Relaxed structures: PdN2

The amount of As in PdN2 was varied, by putting it in place of one Pd atom in cells of 48, 24 and 12 atoms. In each cell the atoms and the lattice relaxed.

PdN2 (Pa-3), relaxed in LDA (ABINIT):
{"group": "Pa-3", "cell": {"a": 4.78}, "sites": [["N", "8c", 0.0797, 0.5797, 0.9203], ["Pd", "4a", 0, 0, 0]]}

PdN2 (Pa-3), relaxed in optPBE-vdW (VASP):
{"group": "Pa-3", "cell": {"a": 5.134}, "sites": [["N", "8c", 0.0683, 0.5683, 0.9317], ["Pd", "4a", 0, 0, 0]]}

PdN2 (Pa-3), relaxed in r2SCAN+D3(BJ) (our DFT code):
{"group": "Pa-3", "cell": {"a": 5.013}, "sites": [["N", "8c", 0.0698, 0.5698, 0.9302], ["Pd", "4a", 0, 0, 0]]}

As substituting for Pd in PdN2 (Pa-3), 6.25% As, relaxed in r2SCAN (our DFT code) (doubtful):
{"group": "R-3", "cell": {"a": 14.14, "c": 8.595}, "sites": [["As", "3a", 0, 0, 0], ["N", "6c", 0, 0, 0.4284], ["N", "18f", 0.0002, 0.5002, 0.5712], ["N", "18f", 0.0235, 0.7975, 0.4767], ["N", "18f", 0.0235, 0.2973, 0.4761], ["N", "18f", 0.0357, 0.8912, 0.1432], ["N", "18f", 0.0599, 0.1924, 0.1919], ["Pd", "9e", 0, 0.5, 0], ["Pd", "18f", 0, 0.2505, 0.0006], ["Pd", "18f", 0.083, 0.9164, 0.6664]]}

As substituting for Pd in PdN2 (Pa-3), 6.25% As, relaxed in PBEsol (our DFT code):
{"group": "R-3", "cell": {"a": 13.766, "c": 8.398}, "sites": [["As", "3a", 0, 0, 0], ["N", "6c", 0, 0, 0.4234], ["N", "18f", 0.0001, 0.5001, 0.5762], ["N", "18f", 0.0252, 0.3007, 0.4744], ["N", "18f", 0.0252, 0.8009, 0.4748], ["N", "18f", 0.032, 0.8899, 0.141], ["N", "18f", 0.0576, 0.193, 0.1928], ["Pd", "9e", 0, 0.5, 0], ["Pd", "18f", 0.0001, 0.7495, 0.9998], ["Pd", "18f", 0.0833, 0.9166, 0.6662]]}

As substituting for Pd in PdN2 (Pa-3), 6.25% As, relaxed in optPBE-vdW (VASP):
{"group": "R-3", "cell": {"a": 14.415, "c": 8.768}, "sites": [["As", "3a", 0, 0, 0], ["N", "6c", 0, 0, 0.4296], ["N", "18f", 0.0002, 0.5002, 0.57], ["N", "18f", 0.023, 0.7967, 0.4769], ["N", "18f", 0.0233, 0.2965, 0.4769], ["N", "18f", 0.037, 0.891, 0.1449], ["N", "18f", 0.0607, 0.1923, 0.1919], ["Pd", "9e", 0, 0.5, 0], ["Pd", "18f", 0, 0.2505, 0.001], ["Pd", "18f", 0.0829, 0.9163, 0.6663]]}

As substituting for Pd in PdN2 (Pa-3), 6.25% As, relaxed in r2SCAN+D3(BJ) (our DFT code):
{"group": "R-3", "cell": {"a": 14.003, "c": 8.517}, "sites": [["As", "3a", 0, 0, 0], ["N", "6c", 0, 0, 0.4271], ["N", "18f", 0.0001, 0.5001, 0.5724], ["N", "18f", 0.0239, 0.2982, 0.4756], ["N", "18f", 0.024, 0.7985, 0.4763], ["N", "18f", 0.0345, 0.8913, 0.142], ["N", "18f", 0.0591, 0.1924, 0.1919], ["Pd", "9e", 0, 0.5, 0], ["Pd", "18f", 0, 0.7496, 0.9996], ["Pd", "18f", 0.0832, 0.9166, 0.6665]]}

As substituting for Pd in PdN2 (Pa-3), 6.25% As, relaxed in HSE06 (our DFT code):
{"group": "R-3", "cell": {"a": 14.403, "c": 8.723}, "sites": [["As", "3a", 0, 0, 0], ["N", "6c", 0, 0, 0.4318], ["N", "18f", 0.0004, 0.5006, 0.5678], ["N", "18f", 0.0217, 0.795, 0.4786], ["N", "18f", 0.0219, 0.2947, 0.4774], ["N", "18f", 0.0385, 0.8923, 0.1448], ["N", "18f", 0.0624, 0.1924, 0.1919], ["Pd", "9e", 0, 0.5, 0], ["Pd", "18f", 0.0004, 0.2501, 0.0015], ["Pd", "18f", 0.0823, 0.916, 0.6672]]}

As substituting for Pd in PdN2 (Pa-3), 12.5% As, relaxed in r2SCAN (our DFT code) (doubtful):
{"group": "R-3", "cell": {"a": 7.02, "c": 17.046}, "sites": [["As", "3a", 0, 0, 0], ["N", "6c", 0, 0, 0.2137], ["N", "6c", 0, 0, 0.2861], ["N", "18f", 0.0476, 0.4494, 0.7376], ["N", "18f", 0.0499, 0.4503, 0.2375], ["Pd", "3b", 0, 0, 0.5], ["Pd", "9d", 0, 0.5, 0.5], ["Pd", "9e", 0, 0.5, 0]]}

As substituting for Pd in PdN2 (Pa-3), 12.5% As, relaxed in PBEsol (our DFT code):
{"group": "R-3", "cell": {"a": 6.868, "c": 16.733}, "sites": [["As", "3a", 0, 0, 0], ["N", "6c", 0, 0, 0.2116], ["N", "6c", 0, 0, 0.2886], ["N", "18f", 0.0513, 0.4466, 0.7369], ["N", "18f", 0.0515, 0.4468, 0.237], ["Pd", "3b", 0, 0, 0.5], ["Pd", "9d", 0, 0.5, 0.5], ["Pd", "9e", 0, 0.5, 0]]}

As substituting for Pd in PdN2 (Pa-3), 12.5% As, relaxed in optPBE-vdW (VASP):
{"group": "R-3", "cell": {"a": 7.199, "c": 17.388}, "sites": [["As", "3a", 0, 0, 0], ["N", "6c", 0, 0, 0.2143], ["N", "6c", 0, 0, 0.285], ["N", "18f", 0.0431, 0.4487, 0.7387], ["N", "18f", 0.0505, 0.4538, 0.2375], ["Pd", "3b", 0, 0, 0.5], ["Pd", "9d", 0, 0.5, 0.5], ["Pd", "9e", 0, 0.5, 0]]}

As substituting for Pd in PdN2 (Pa-3), 12.5% As, relaxed in r2SCAN+D3(BJ) (our DFT code):
{"group": "R-3", "cell": {"a": 6.924, "c": 16.853}, "sites": [["As", "3a", 0, 0, 0], ["N", "6c", 0, 0, 0.2128], ["N", "6c", 0, 0, 0.2873], ["N", "18f", 0.0501, 0.4476, 0.2373], ["N", "18f", 0.0515, 0.4493, 0.7368], ["Pd", "3b", 0, 0, 0.5], ["Pd", "9d", 0, 0.5, 0.5], ["Pd", "9e", 0, 0.5, 0]]}

As substituting for Pd in PdN2 (Pa-3), 12.5% As, relaxed in HSE06 (our DFT code):
{"group": "R-3", "cell": {"a": 7.054, "c": 16.8}, "sites": [["As", "3a", 0, 0, 0], ["N", "6c", 0, 0, 0.2141], ["N", "6c", 0, 0, 0.2853], ["N", "18f", 0.0464, 0.4497, 0.7377], ["N", "18f", 0.0504, 0.4514, 0.2372], ["Pd", "3b", 0, 0, 0.5], ["Pd", "9d", 0, 0.5, 0.5], ["Pd", "9e", 0, 0.5, 0]]}

As substituting for Pd in PdN2 (Pa-3), 25% As, relaxed in r2SCAN (our DFT code) (doubtful):
{"group": "R-3", "cell": {"a": 6.946, "c": 8.409}, "sites": [["As", "3a", 0, 0, 0], ["N", "6c", 0, 0, 0.4255], ["N", "18f", 0.052, 0.4471, 0.5266], ["Pd", "9e", 0, 0.5, 0]]}

As substituting for Pd in PdN2 (Pa-3), 25% As, relaxed in PBEsol (our DFT code):
{"group": "R-3", "cell": {"a": 6.881, "c": 8.357}, "sites": [["As", "3a", 0, 0, 0], ["N", "6c", 0, 0, 0.4236], ["N", "18f", 0.052, 0.4453, 0.5265], ["Pd", "9e", 0, 0.5, 0]]}

As substituting for Pd in PdN2 (Pa-3), 25% As, relaxed in LDA (ABINIT):
{"group": "R-3", "cell": {"a": 6.81, "c": 8.279}, "sites": [["As", "3a", 0, 0, 0], ["N", "6c", 0, 0, 0.4222], ["N", "18f", 0.053, 0.4446, 0.527], ["Pd", "9e", 0, 0.5, 0]]}

As substituting for Pd in PdN2 (Pa-3), 25% As, relaxed in optPBE-vdW (VASP):
{"group": "R-3", "cell": {"a": 7.168, "c": 8.615}, "sites": [["As", "3a", 0, 0, 0], ["N", "6c", 0, 0, 0.4278], ["N", "18f", 0.0474, 0.4484, 0.5244], ["Pd", "9e", 0, 0.5, 0]]}

As substituting for Pd in PdN2 (Pa-3), 25% As, relaxed in r2SCAN+D3(BJ) (our DFT code):
{"group": "R-3", "cell": {"a": 6.903, "c": 8.363}, "sites": [["As", "3a", 0, 0, 0], ["N", "6c", 0, 0, 0.4248], ["N", "18f", 0.0531, 0.4469, 0.5272], ["Pd", "9e", 0, 0.5, 0]]}
